Relaxed structures from a DFT study of gaseous Mo(iPrCp)2H; name: hydridobis(isopropylcyclopentadienyl)molybdenum

They can include metastable forms and fragments. An ion may have rearranged or come apart. Learned potentials proposed many of the starting structures.

The neutral form of Mo(iPrCp)2H (16 C, 23 H and 1 Mo atoms, doublet), relaxed in ωB97X-D3(BJ):
40
pbc="F F F"
Mo 0.612 0.623 -0.611
C 0.825 2.503 0.7
C 0.226 1.519 1.539
C -1.066 1.673 2.315
C -2.054 2.625 1.637
C -1.728 0.332 2.638
C 1.126 0.416 1.622
C 2.29 0.714 0.841
C 2.102 2.017 0.266
H 0.391 3.467 0.443
H -0.764 2.134 3.275
H -2.347 2.234 0.65
H -1.625 3.629 1.494
H -2.96 2.737 2.253
H -2.637 0.489 3.239
H -1.061 -0.328 3.214
H -2.008 -0.19 1.71
H 0.963 -0.491 2.2
H 3.177 0.089 0.751
H 2.819 2.564 -0.344
C -0.638 -0.336 -2.338
C 0.356 -1.265 -1.923
C 0.131 -2.669 -1.402
C -1.3 -2.872 -0.898
C 1.144 -3.04 -0.314
C 1.629 -0.635 -2.141
C 1.4 0.674 -2.691
C -0.015 0.852 -2.809
H -1.712 -0.499 -2.289
H 0.29 -3.355 -2.256
H -1.522 -2.164 -0.083
H -1.432 -3.896 -0.514
H -2.042 -2.719 -1.696
H 0.997 -4.08 0.017
H 1.021 -2.377 0.558
H 2.182 -2.945 -0.667
H 2.603 -1.091 -1.972
H 2.166 1.378 -3.013
H -0.529 1.731 -3.195
H -1.011 0.55 -0.207

The cation of Mo(iPrCp)2H (16 C, 23 H and 1 Mo atoms, charge +1, singlet), relaxed in ωB97X-D3(BJ):
40
pbc="F F F"
Mo 0.687 0.009 -0.368
C 0.689 2.1 0.54
C 0.044 1.28 1.505
C -1.316 1.492 2.123
C -1.134 2.299 3.419
C -2.3 2.175 1.174
C 0.977 0.262 1.856
C 2.232 0.485 1.185
C 2.037 1.632 0.365
H 0.248 2.968 0.052
H -1.71 0.497 2.389
H -0.723 3.299 3.204
H -0.451 1.793 4.119
H -2.103 2.432 3.923
H -3.29 2.255 1.647
H -2.414 1.61 0.235
H -1.974 3.199 0.928
H 0.762 -0.552 2.551
H 3.161 -0.06 1.339
H 2.793 2.099 -0.264
C -0.595 -0.455 -2.235
C 0.469 -1.391 -2.134
C 0.37 -2.804 -1.601
C -0.866 -3.566 -2.067
C 0.424 -2.656 -0.067
C 1.716 -0.691 -2.236
C 1.402 0.696 -2.37
C -0.024 0.845 -2.348
H -1.658 -0.683 -2.203
H 1.273 -3.339 -1.935
H -1.791 -3.069 -1.734
H -0.868 -4.585 -1.652
H -0.89 -3.644 -3.164
H 0.897 -3.521 0.423
H -0.566 -2.511 0.377
H 1.165 -1.85 0.259
H 2.704 -1.149 -2.26
H 2.118 1.503 -2.517
H -0.579 1.776 -2.458
H -0.915 -0.18 0.003

The anion of Mo(iPrCp)2H (16 C, 23 H and 1 Mo atoms, charge -1, singlet), relaxed in ωB97X-D3(BJ):
40
pbc="F F F"
Mo -0.536 0.396 0.107
C 1.283 -0.187 1.239
C 1.49 1.115 0.651
C 2.615 1.484 -0.288
C 2.273 2.712 -1.135
C 3.925 1.7 0.487
C 0.569 2.026 1.278
C -0.202 1.26 2.208
C 0.23 -0.099 2.213
H 1.852 -1.087 1
H 2.769 0.629 -0.971
H 2.229 3.618 -0.507
H 1.286 2.586 -1.605
H 3.034 2.884 -1.916
H 4.766 1.931 -0.193
H 4.189 0.804 1.071
H 3.816 2.539 1.196
H 0.504 3.101 1.118
H -1.014 1.657 2.817
H -0.116 -0.89 2.877
C -2.199 -0.062 -1.392
C -1.594 -1.298 -0.992
C -2.283 -2.516 -0.419
C -3.519 -2.131 0.4
C -1.322 -3.348 0.436
C -0.217 -1.201 -1.4
C -0.002 0.076 -2.029
C -1.247 0.79 -2.036
H -3.238 0.208 -1.21
H -2.622 -3.154 -1.263
H -3.218 -1.445 1.208
H -3.997 -3.026 0.835
H -4.271 -1.614 -0.217
H -1.836 -4.222 0.873
H -0.924 -2.714 1.245
H -0.47 -3.719 -0.155
H 0.538 -1.977 -1.271
H 0.933 0.419 -2.474
H -1.445 1.755 -2.5
H -2.028 0.999 0.717
